Relaxed surfaces of BaInAs (P4/nmm)

Miller indices refer to the conventional cell with roughly a = 4.5 Å, c = 10.2 Å. A slab's termination, or an adsorbate's site, needn't be the most stable one. Unless it was free, the lattice is the bulk crystal's, which may come from another functional.

A (001) slab (4 As, 4 Ba and 4 In atoms), relaxed in r2SCAN:
12
Lattice="4.6843 0 0 0 4.6843 0 0 0 31.8566" pbc="T T F"
As 1.171 1.171 8.01
Ba 3.513 3.513 7.957
In 1.171 1.171 10.558
In 3.513 3.513 11.669
As 3.513 3.513 14.215
Ba 1.171 1.171 14.306
As 1.171 1.171 17.641
Ba 3.513 3.513 17.551
In 1.171 1.171 20.187
In 3.513 3.513 21.298
As 3.513 3.513 23.846
Ba 1.171 1.171 23.9
